Relaxed crystal structures

TiTa2C2 (C2/c), relaxed in PBEsol:
{"group": "C2/c", "cell": {"a": 5.328, "b": 9.286, "c": 5.34, "beta": 109.39}, "sites": [["Ti", "4e", 0, 0.0708, 0.25], ["Ta", "4e", 0, 0.4281, 0.25], ["Ta", "4e", 0, 0.752, 0.25], ["C", "8f", 0.2471, 0.0828, 0.0015]]}
